Relaxed structures from a DFT study of the etch step (*Si)2(*SiI)SiI + I2(g) → (*Si)(*SiI)SiI2 + *SiI (I2 breaking the Si-Si back bond) on Si(100)-(2×1), with one I on each dimer atom

They can include metastable forms, forms that only their symmetry keeps from distorting, and reference structures, such as a clean host or a free molecule. Many lattices were held, and may come from another functional. Learned potentials proposed many of the starting structures, and made any amorphous part.

A slab (16 H, 10 I and 56 Si atoms), relaxed in r2SCAN+rVV10 with the first 32 atoms held:
82
Lattice="10.8715 0 0 0 10.8715 0 0 0 30" pbc="T T F"
H 0.806 0.806 6.005
H 6.239 0.804 6
H 1.912 1.912 6.005
H 7.35 1.914 6
H 3.524 3.524 6.005
H 8.957 3.522 6
H 4.63 4.63 6.005
H 10.068 4.632 6
H 0.804 6.239 6
H 6.242 6.242 6.005
H 7.348 7.348 6.005
H 1.914 7.35 6
H 3.522 8.957 6
H 8.959 8.959 6.005
H 4.632 10.068 6
H 10.066 10.066 6.005
Si 0 0 6.928
Si 5.436 0 6.928
Si 2.718 2.718 6.928
Si 8.154 2.718 6.928
Si 0 5.436 6.928
Si 5.436 5.436 6.928
Si 2.718 8.154 6.928
Si 8.154 8.154 6.928
Si 4.077 1.359 8.287
Si 9.513 1.359 8.287
Si 1.359 4.077 8.287
Si 6.795 4.077 8.287
Si 4.077 6.795 8.287
Si 9.513 6.795 8.287
Si 1.359 9.513 8.287
Si 6.795 9.513 8.287
Si 8.142 0.022 9.627
Si 8.165 5.413 9.628
Si 2.698 5.467 9.639
Si 0.039 8.125 9.649
Si 5.396 8.183 9.648
Si 2.74 10.84 9.639
Si 5.446 2.704 9.653
Si 10.863 2.73 9.653
Si 1.384 1.341 10.937
Si 4.052 4.091 10.937
Si 6.769 6.781 10.901
Si 9.538 9.529 10.901
Si 6.789 1.335 11.053
Si 9.52 4.1 11.052
Si 1.397 6.803 11.102
Si 4.041 9.503 11.102
Si 8.152 8.156 12.147
Si 2.716 2.718 12.272
Si 5.4 5.458 12.264
Si 0.043 10.843 12.266
Si 8.157 2.716 12.396
Si 0.022 5.448 12.458
Si 5.415 10.859 12.459
Si 2.721 8.152 12.585
Si 9.579 1.315 13.637
Si 6.738 4.119 13.638
Si 9.486 6.939 13.621
Si 6.823 9.372 13.63
Si 4.065 1.449 13.746
Si 1.372 3.988 13.749
Si 4.159 6.717 13.888
Si 1.288 9.587 13.888
Si 7.788 5.868 14.742
Si 8.53 10.44 14.744
Si 2.263 0.602 14.958
Si 0.447 2.163 14.964
Si 4.998 3.27 14.964
Si 3.181 4.829 14.958
Si 6.112 7.541 14.987
Si 10.205 8.765 14.983
I 2.727 8.139 16.461
I 7.257 0.37 16.668
I 9.076 5.054 16.651
I 3.195 0.673 17.236
I 2.256 4.743 17.24
I 10.608 1.924 17.325
I 5.718 3.502 17.323
I 6.163 7.7 17.438
I 10.162 8.59 17.432
I 2.728 8.163 19.178

A slab (16 H, 10 I and 56 Si atoms), relaxed in r2SCAN+rVV10 with the first 32 atoms held:
82
Lattice="10.8715 0 0 0 10.8715 0 0 0 30" pbc="T T F"
H 0.806 0.806 6.005
H 6.239 0.804 6
H 1.912 1.912 6.005
H 7.35 1.914 6
H 3.524 3.524 6.005
H 8.957 3.522 6
H 4.63 4.63 6.005
H 10.068 4.632 6
H 0.804 6.239 6
H 6.242 6.242 6.005
H 7.348 7.348 6.005
H 1.914 7.35 6
H 3.522 8.957 6
H 8.959 8.959 6.005
H 4.632 10.068 6
H 10.066 10.066 6.005
Si 0 0 6.928
Si 5.436 0 6.928
Si 2.718 2.718 6.928
Si 8.154 2.718 6.928
Si 0 5.436 6.928
Si 5.436 5.436 6.928
Si 2.718 8.154 6.928
Si 8.154 8.154 6.928
Si 4.077 1.359 8.287
Si 9.513 1.359 8.287
Si 1.359 4.077 8.287
Si 6.795 4.077 8.287
Si 4.077 6.795 8.287
Si 9.513 6.795 8.287
Si 1.359 9.513 8.287
Si 6.795 9.513 8.287
Si 2.715 0.022 9.61
Si 8.138 0.016 9.644
Si 5.453 2.693 9.65
Si 2.698 5.451 9.64
Si 0.03 8.111 9.649
Si 5.424 8.172 9.627
Si 10.845 2.745 9.651
Si 8.178 5.408 9.663
Si 1.329 1.352 10.941
Si 4.04 4.049 10.933
Si 6.775 6.784 10.94
Si 9.504 9.479 10.913
Si 4.106 9.598 10.969
Si 6.806 1.364 11.078
Si 9.537 4.08 11.116
Si 1.384 6.777 11.091
Si 10.827 10.847 12.247
Si 2.718 2.668 12.278
Si 5.394 5.399 12.252
Si 8.165 8.118 12.255
Si 2.751 8.285 12.314
Si 8.141 2.72 12.495
Si 5.468 10.848 12.459
Si 0.064 5.397 12.551
Si 4.322 7.04 13.528
Si 9.485 1.208 13.741
Si 4.026 1.362 13.718
Si 6.719 4.17 13.736
Si 9.477 6.837 13.736
Si 6.882 9.417 13.732
Si 1.297 9.569 13.695
Si 1.368 3.806 13.825
Si 0.403 2.018 14.941
Si 7.672 5.96 14.947
Si 2.237 0.452 14.951
Si 5.045 3.089 14.962
Si 6.011 7.679 15.026
Si 10.396 8.633 14.956
Si 8.645 10.274 14.982
I 2.464 6.68 15.227
Si 3.001 4.181 15.526
I 6.093 2.414 17.036
I 2.914 0.045 17.249
I 10.464 2.374 17.212
I 8.313 5.578 17.269
I 5.079 7.746 17.34
I 0.262 8.187 17.285
I 8.015 10.247 17.354
I 2.778 4.248 17.943
I 2.91 7.581 19.822

A slab (16 H, 10 I and 56 Si atoms), relaxed in r2SCAN+rVV10 with the first 32 atoms held:
82
Lattice="10.8715 0 0 0 10.8715 0 0 0 30" pbc="T T F"
H 0.806 0.806 6.005
H 6.239 0.804 6
H 1.912 1.912 6.005
H 7.35 1.914 6
H 3.524 3.524 6.005
H 8.957 3.522 6
H 4.63 4.63 6.005
H 10.068 4.632 6
H 0.804 6.239 6
H 6.242 6.242 6.005
H 7.348 7.348 6.005
H 1.914 7.35 6
H 3.522 8.957 6
H 8.959 8.959 6.005
H 4.632 10.068 6
H 10.066 10.066 6.005
Si 0 0 6.928
Si 5.436 0 6.928
Si 2.718 2.718 6.928
Si 8.154 2.718 6.928
Si 0 5.436 6.928
Si 5.436 5.436 6.928
Si 2.718 8.154 6.928
Si 8.154 8.154 6.928
Si 4.077 1.359 8.287
Si 9.513 1.359 8.287
Si 1.359 4.077 8.287
Si 6.795 4.077 8.287
Si 4.077 6.795 8.287
Si 9.513 6.795 8.287
Si 1.359 9.513 8.287
Si 6.795 9.513 8.287
Si 8.126 0.024 9.644
Si 5.451 2.713 9.632
Si 10.848 2.739 9.646
Si 0.043 8.107 9.616
Si 5.414 8.17 9.637
Si 2.742 10.862 9.632
Si 8.167 5.422 9.673
Si 2.695 5.454 9.653
Si 1.357 1.354 10.92
Si 4.071 4.069 10.937
Si 9.523 9.468 10.857
Si 6.749 6.791 10.963
Si 4.098 9.536 11.045
Si 6.782 1.395 11.064
Si 9.53 4.076 11.101
Si 1.363 6.797 11.092
Si 8.188 8.138 12.211
Si 10.86 10.815 12.178
Si 2.748 2.678 12.253
Si 5.37 5.431 12.317
Si 2.718 8.219 12.432
Si 5.454 0.016 12.458
Si 8.129 2.739 12.484
Si 0.03 5.426 12.521
Si 9.574 1.245 13.614
Si 7.022 9.581 13.647
Si 1.473 3.955 13.735
Si 9.41 6.809 13.73
Si 4.191 6.933 13.716
Si 1.274 9.58 13.706
Si 3.978 1.349 13.757
Si 6.696 4.166 13.772
Si 0.414 2.207 14.801
Si 6.054 7.866 14.781
Si 10.384 8.562 14.889
Si 2.116 0.485 15.004
Si 5.017 3.049 14.976
Si 7.549 6.003 14.99
Si 8.817 10.371 14.969
Si 3.015 4.216 15.535
I 3.301 6.611 16.216
I 9.9 3.492 16.404
I 5.994 1.986 16.929
I 5.709 8.941 16.959
I 10.734 7.552 17.091
I 2.343 10.469 17.271
I 7.364 5.621 17.431
I 8.952 10.844 17.392
I 2.472 3.345 17.754
I 2.914 6.893 19.316

A slab (16 H, 10 I and 56 Si atoms), relaxed in r2SCAN+rVV10 with the first 32 atoms held:
82
Lattice="10.8715 0 0 0 10.8715 0 0 0 30" pbc="T T F"
H 0.806 0.806 6.005
H 6.239 0.804 6
H 1.912 1.912 6.005
H 7.35 1.914 6
H 3.524 3.524 6.005
H 8.957 3.522 6
H 4.63 4.63 6.005
H 10.068 4.632 6
H 0.804 6.239 6
H 6.242 6.242 6.005
H 7.348 7.348 6.005
H 1.914 7.35 6
H 3.522 8.957 6
H 8.959 8.959 6.005
H 4.632 10.068 6
H 10.066 10.066 6.005
Si 0 0 6.928
Si 5.436 0 6.928
Si 2.718 2.718 6.928
Si 8.154 2.718 6.928
Si 0 5.436 6.928
Si 5.436 5.436 6.928
Si 2.718 8.154 6.928
Si 8.154 8.154 6.928
Si 4.077 1.359 8.287
Si 9.513 1.359 8.287
Si 1.359 4.077 8.287
Si 6.795 4.077 8.287
Si 4.077 6.795 8.287
Si 9.513 6.795 8.287
Si 1.359 9.513 8.287
Si 6.795 9.513 8.287
Si 8.133 0.021 9.633
Si 8.176 5.413 9.632
Si 2.696 5.457 9.634
Si 2.741 10.849 9.632
Si 5.459 2.695 9.651
Si 10.849 2.741 9.651
Si 0.024 8.129 9.65
Si 5.412 8.178 9.65
Si 1.367 1.347 10.915
Si 4.067 4.083 10.918
Si 6.802 6.785 10.913
Si 9.503 9.517 10.917
Si 6.808 1.348 11.078
Si 9.503 4.089 11.077
Si 1.371 6.785 11.081
Si 4.065 9.524 11.079
Si 2.717 2.712 12.236
Si 5.434 5.438 12.233
Si 8.153 8.149 12.233
Si 0.003 10.865 12.234
Si 5.437 0 12.475
Si 8.156 2.72 12.476
Si -0.001 5.438 12.477
Si 2.717 8.156 12.481
Si 9.611 1.315 13.713
Si 4.04 1.455 13.721
Si 1.405 3.986 13.715
Si 6.702 4.123 13.712
Si 4.174 6.756 13.719
Si 9.471 6.892 13.721
Si 6.837 9.415 13.711
Si 1.263 9.555 13.728
Si 8.6 10.423 14.848
Si 2.278 0.446 14.864
Si 3.171 4.987 14.853
Si 7.702 5.889 14.854
Si 0.578 2.147 14.973
Si 4.877 3.289 14.982
Si 6.002 7.59 14.989
Si 10.299 8.723 14.996
I 7.648 0.443 16.916
I 2.239 5.836 16.95
I 8.582 5.003 16.953
I 3.132 10.453 16.982
I 0.247 2.312 17.427
I 5.065 3.093 17.418
I 5.77 7.784 17.427
I 10.483 8.521 17.438
I 2.28 2.339 20.185
I 3.39 2.408 22.649

A slab (16 H, 10 I and 56 Si atoms), relaxed in r2SCAN+rVV10 with the first 32 atoms held:
82
Lattice="10.8715 0 0 0 10.8715 0 0 0 30" pbc="T T F"
H 0.806 0.806 6.005
H 6.239 0.804 6
H 1.912 1.912 6.005
H 7.35 1.914 6
H 3.524 3.524 6.005
H 8.957 3.522 6
H 4.63 4.63 6.005
H 10.068 4.632 6
H 0.804 6.239 6
H 6.242 6.242 6.005
H 7.348 7.348 6.005
H 1.914 7.35 6
H 3.522 8.957 6
H 8.959 8.959 6.005
H 4.632 10.068 6
H 10.066 10.066 6.005
Si 0 0 6.928
Si 5.436 0 6.928
Si 2.718 2.718 6.928
Si 8.154 2.718 6.928
Si 0 5.436 6.928
Si 5.436 5.436 6.928
Si 2.718 8.154 6.928
Si 8.154 8.154 6.928
Si 4.077 1.359 8.287
Si 9.513 1.359 8.287
Si 1.359 4.077 8.287
Si 6.795 4.077 8.287
Si 4.077 6.795 8.287
Si 9.513 6.795 8.287
Si 1.359 9.513 8.287
Si 6.795 9.513 8.287
Si 8.133 0.02 9.632
Si 8.176 5.414 9.633
Si 2.697 5.457 9.633
Si 2.74 10.849 9.632
Si 5.46 2.693 9.651
Si 10.848 2.742 9.651
Si 0.024 8.128 9.651
Si 5.413 8.176 9.651
Si 1.366 1.349 10.915
Si 4.07 4.084 10.916
Si 6.806 6.787 10.917
Si 9.501 9.516 10.917
Si 6.806 1.345 11.079
Si 9.501 4.089 11.08
Si 1.371 6.783 11.08
Si 4.065 9.523 11.078
Si 2.716 2.717 12.23
Si 5.439 5.435 12.234
Si 8.152 8.153 12.241
Si 10.869 10.869 12.231
Si 8.153 2.717 12.477
Si -0.001 5.438 12.478
Si 2.718 8.152 12.477
Si 5.436 10.868 12.477
Si 9.608 1.315 13.716
Si 4.035 1.455 13.713
Si 1.399 3.978 13.714
Si 6.698 4.115 13.72
Si 4.175 6.752 13.717
Si 9.469 6.89 13.726
Si 6.833 9.414 13.724
Si 1.259 9.553 13.716
Si 2.265 0.449 14.844
Si 3.167 4.985 14.845
Si 7.703 5.879 14.861
Si 8.596 10.428 14.858
Si 0.567 2.15 14.984
Si 4.864 3.283 14.988
Si 6.004 7.581 14.994
Si 10.297 8.726 14.991
I 7.705 0.474 16.943
I 2.256 5.901 16.924
I 3.168 10.406 16.925
I 8.588 4.967 16.952
I 0.388 2.358 17.427
I 5.03 3.074 17.433
I 5.814 7.794 17.437
I 10.495 8.517 17.435
I 2.718 1.353 20.799
I 2.527 4.016 20.794

A slab (16 H, 10 I and 56 Si atoms), relaxed in r2SCAN+rVV10 with the first 32 atoms held:
82
Lattice="10.8715 0 0 0 10.8715 0 0 0 30" pbc="T T F"
H 0.806 0.806 6.005
H 6.239 0.804 6
H 1.912 1.912 6.005
H 7.35 1.914 6
H 3.524 3.524 6.005
H 8.957 3.522 6
H 4.63 4.63 6.005
H 10.068 4.632 6
H 0.804 6.239 6
H 6.242 6.242 6.005
H 7.348 7.348 6.005
H 1.914 7.35 6
H 3.522 8.957 6
H 8.959 8.959 6.005
H 4.632 10.068 6
H 10.066 10.066 6.005
Si 0 0 6.928
Si 5.436 0 6.928
Si 2.718 2.718 6.928
Si 8.154 2.718 6.928
Si 0 5.436 6.928
Si 5.436 5.436 6.928
Si 2.718 8.154 6.928
Si 8.154 8.154 6.928
Si 4.077 1.359 8.287
Si 9.513 1.359 8.287
Si 1.359 4.077 8.287
Si 6.795 4.077 8.287
Si 4.077 6.795 8.287
Si 9.513 6.795 8.287
Si 1.359 9.513 8.287
Si 6.795 9.513 8.287
Si 8.132 0.021 9.633
Si 8.176 5.413 9.632
Si 2.696 5.458 9.633
Si 2.74 10.849 9.632
Si 5.459 2.694 9.65
Si 10.848 2.741 9.651
Si 0.024 8.129 9.651
Si 5.413 8.177 9.651
Si 1.366 1.349 10.916
Si 4.068 4.084 10.917
Si 6.804 6.786 10.915
Si 9.504 9.519 10.917
Si 6.807 1.347 11.078
Si 9.501 4.087 11.078
Si 1.371 6.783 11.079
Si 4.065 9.523 11.079
Si 2.717 2.716 12.234
Si 5.438 5.435 12.233
Si 8.154 8.151 12.235
Si 0 10.87 12.234
Si 5.435 -0.001 12.475
Si 8.154 2.717 12.477
Si 0 5.435 12.476
Si 2.718 8.154 12.478
Si 9.609 1.316 13.717
Si 4.036 1.453 13.716
Si 1.4 3.981 13.717
Si 6.698 4.117 13.717
Si 4.174 6.753 13.717
Si 9.471 6.888 13.72
Si 6.836 9.416 13.717
Si 1.261 9.553 13.72
Si 2.27 0.447 14.853
Si 3.167 4.986 14.85
Si 7.705 5.881 14.855
Si 8.601 10.423 14.853
Si 0.57 2.148 14.985
Si 4.867 3.284 14.985
Si 6.006 7.584 14.985
Si 10.3 8.721 14.989
I 7.694 0.458 16.936
I 8.593 4.978 16.948
I 2.273 5.881 16.943
I 3.164 10.415 16.943
I 0.369 2.355 17.429
I 5.052 3.086 17.427
I 5.798 7.785 17.429
I 10.498 8.515 17.431
I 4.418 5.641 20.749
I 2.526 3.759 20.784

A slab (16 H, 10 I and 56 Si atoms), relaxed in r2SCAN+rVV10 with the first 32 atoms held:
82
Lattice="10.8715 0 0 0 10.8715 0 0 0 30" pbc="T T F"
H 0.806 0.806 6.005
H 6.239 0.804 6
H 1.912 1.912 6.005
H 7.35 1.914 6
H 3.524 3.524 6.005
H 8.957 3.522 6
H 4.63 4.63 6.005
H 10.068 4.632 6
H 0.804 6.239 6
H 6.242 6.242 6.005
H 7.348 7.348 6.005
H 1.914 7.35 6
H 3.522 8.957 6
H 8.959 8.959 6.005
H 4.632 10.068 6
H 10.066 10.066 6.005
Si 0 0 6.928
Si 5.436 0 6.928
Si 2.718 2.718 6.928
Si 8.154 2.718 6.928
Si 0 5.436 6.928
Si 5.436 5.436 6.928
Si 2.718 8.154 6.928
Si 8.154 8.154 6.928
Si 4.077 1.359 8.287
Si 9.513 1.359 8.287
Si 1.359 4.077 8.287
Si 6.795 4.077 8.287
Si 4.077 6.795 8.287
Si 9.513 6.795 8.287
Si 1.359 9.513 8.287
Si 6.795 9.513 8.287
Si 2.724 0.028 9.612
Si 8.121 0.024 9.643
Si 5.452 2.702 9.632
Si 2.701 5.442 9.65
Si 0.046 8.09 9.616
Si 5.42 8.171 9.64
Si 10.843 2.745 9.661
Si 8.175 5.417 9.683
Si 9.509 9.448 10.839
Si 1.36 1.371 10.944
Si 4.05 4.031 10.937
Si 6.746 6.774 10.979
Si 4.117 9.615 10.985
Si 6.783 1.396 11.075
Si 9.536 4.084 11.136
Si 1.361 6.763 11.09
Si 10.841 10.801 12.142
Si 8.191 8.127 12.221
Si 2.738 2.689 12.32
Si 5.37 5.361 12.312
Si 2.729 8.285 12.284
Si 5.448 0.041 12.491
Si 8.106 2.742 12.504
Si 0.092 5.365 12.587
Si 4.26 7.041 13.52
Si 9.563 1.221 13.578
Si 1.271 9.553 13.648
Si 9.434 6.786 13.719
Si 6.995 9.55 13.66
Si 3.98 1.374 13.831
Si 1.552 3.934 13.9
Si 6.658 4.134 13.854
Si 0.395 2.161 14.793
Si 6.047 7.817 14.807
Si 10.366 8.568 14.873
Si 2.088 0.43 14.969
Si 7.577 5.993 14.976
Si 8.794 10.365 14.954
Si 4.962 3.07 15.154
I 2.542 6.871 15.339
Si 3.046 4.294 15.994
I 9.624 3.487 16.154
I 5.579 8.826 16.965
I 10.675 7.575 17.148
I 5.857 2 17.152
I 2.309 10.307 17.203
I 7.513 5.67 17.425
I 8.895 10.864 17.376
I 1.88 2.84 17.641
I 3.954 5.509 18.249

A slab (16 H, 10 I and 56 Si atoms), relaxed in r2SCAN+rVV10 with the first 32 atoms held:
82
Lattice="10.8715 0 0 0 10.8715 0 0 0 30" pbc="T T F"
H 0.806 0.806 6.005
H 6.239 0.804 6
H 1.912 1.912 6.005
H 7.35 1.914 6
H 3.524 3.524 6.005
H 8.957 3.522 6
H 4.63 4.63 6.005
H 10.068 4.632 6
H 0.804 6.239 6
H 6.242 6.242 6.005
H 7.348 7.348 6.005
H 1.914 7.35 6
H 3.522 8.957 6
H 8.959 8.959 6.005
H 4.632 10.068 6
H 10.066 10.066 6.005
Si 0 0 6.928
Si 5.436 0 6.928
Si 2.718 2.718 6.928
Si 8.154 2.718 6.928
Si 0 5.436 6.928
Si 5.436 5.436 6.928
Si 2.718 8.154 6.928
Si 8.154 8.154 6.928
Si 4.077 1.359 8.287
Si 9.513 1.359 8.287
Si 1.359 4.077 8.287
Si 6.795 4.077 8.287
Si 4.077 6.795 8.287
Si 9.513 6.795 8.287
Si 1.359 9.513 8.287
Si 6.795 9.513 8.287
Si 8.131 0.032 9.644
Si 5.453 2.701 9.632
Si 10.854 2.733 9.639
Si 8.123 5.431 9.612
Si 2.712 5.453 9.649
Si 0.064 8.107 9.617
Si 5.409 8.183 9.66
Si 2.737 10.85 9.683
Si 9.578 9.516 10.841
Si 4.123 4.103 10.935
Si 6.781 6.795 10.944
Si 1.379 1.407 10.977
Si 9.41 4.036 10.983
Si 6.76 1.37 11.076
Si 1.391 6.791 11.091
Si 4.07 9.489 11.136
Si 8.224 8.184 12.143
Si 0.027 10.836 12.223
Si 2.791 2.783 12.308
Si 5.463 5.416 12.319
Si 10.739 5.422 12.282
Si 5.413 0.047 12.504
Si 8.116 2.706 12.491
Si 2.79 8.061 12.588
Si 1.111 3.891 13.52
Si 9.474 6.882 13.646
Si 6.935 9.465 13.579
Si 9.478 1.16 13.666
Si 1.372 9.594 13.72
Si 6.781 4.175 13.827
Si 4.021 1.497 13.85
Si 4.223 6.603 13.902
Si 0.343 2.104 14.814
Si 6.001 7.754 14.789
Si 10.46 8.66 14.871
Si 2.169 0.576 14.979
Si 7.73 6.062 14.967
Si 8.662 10.23 14.956
Si 5.086 3.193 15.151
I 1.282 5.616 15.326
Si 3.868 5.108 16.001
I 4.666 9.377 16.162
I 10.216 2.547 16.982
I 6.175 2.286 17.133
I 0.585 8.357 17.145
I 8.738 5.829 17.193
I 2.512 0.642 17.429
I 8.161 10.11 17.378
I 5.338 6.25 17.651
I 2.637 4.212 18.232

A slab (16 H, 10 I and 56 Si atoms), relaxed in r2SCAN+rVV10 with the first 32 atoms held:
82
Lattice="10.8715 0 0 0 10.8715 0 0 0 30" pbc="T T F"
H 0.806 0.806 6.006
H 6.239 0.804 6
H 1.912 1.912 6.006
H 7.35 1.914 6
H 3.524 3.524 6.006
H 8.957 3.522 6
H 4.63 4.63 6.006
H 10.068 4.632 6
H 0.804 6.239 6
H 6.242 6.242 6.006
H 7.348 7.348 6.006
H 1.914 7.35 6
H 3.522 8.957 6
H 8.959 8.959 6.006
H 4.632 10.068 6
H 10.066 10.066 6.006
Si 0 0 6.928
Si 5.436 0 6.928
Si 2.718 2.718 6.928
Si 8.154 2.718 6.928
Si 0 5.436 6.928
Si 5.436 5.436 6.928
Si 2.718 8.154 6.928
Si 8.154 8.154 6.928
Si 4.077 1.359 8.287
Si 9.513 1.359 8.287
Si 1.359 4.077 8.287
Si 6.795 4.077 8.287
Si 4.077 6.795 8.287
Si 9.513 6.795 8.287
Si 1.359 9.513 8.287
Si 6.795 9.513 8.287
Si 8.124 0.026 9.644
Si 5.455 2.717 9.649
Si 10.856 2.73 9.636
Si 8.13 5.444 9.616
Si 2.7 5.452 9.647
Si 0.049 8.104 9.635
Si 5.41 8.182 9.659
Si 2.757 10.843 9.653
Si 1.388 1.365 10.928
Si 9.534 9.493 10.863
Si 9.418 4.048 10.977
Si 4.109 4.127 10.952
Si 6.788 6.815 10.959
Si 6.788 1.387 11.081
Si 1.363 6.752 11.105
Si 4.083 9.506 11.124
Si 8.18 8.202 12.235
Si 0.035 10.809 12.174
Si 2.768 2.75 12.258
Si 5.484 5.437 12.332
Si 10.723 5.38 12.355
Si 5.433 0.07 12.502
Si 8.182 2.701 12.489
Si 2.758 8.085 12.528
Si 1.109 3.775 13.531
Si 9.731 1.295 13.64
Si 9.418 6.848 13.722
Si 1.316 9.536 13.677
Si 7.001 9.632 13.694
Si 3.983 1.475 13.804
Si 6.799 4.146 13.81
Si 4.348 6.853 13.84
Si 2.171 0.435 14.924
Si 6.123 7.902 14.893
Si 10.386 8.628 14.906
Si 8.833 10.451 14.937
Si 7.61 6.029 15.009
Si 0.518 2.181 15.113
Si 5.055 3.163 15.08
I 1.508 5.65 15.243
Si 3.964 5.264 15.577
I 9.451 3.55 16.039
I 2.63 10.168 17.027
I 5.963 8.934 17.107
I 5.732 2.148 17.185
I 10.642 7.82 17.247
I 8.998 0.221 17.33
I 1.733 2.804 17.504
I 7.52 5.7 17.487
I 3.847 5.894 17.962
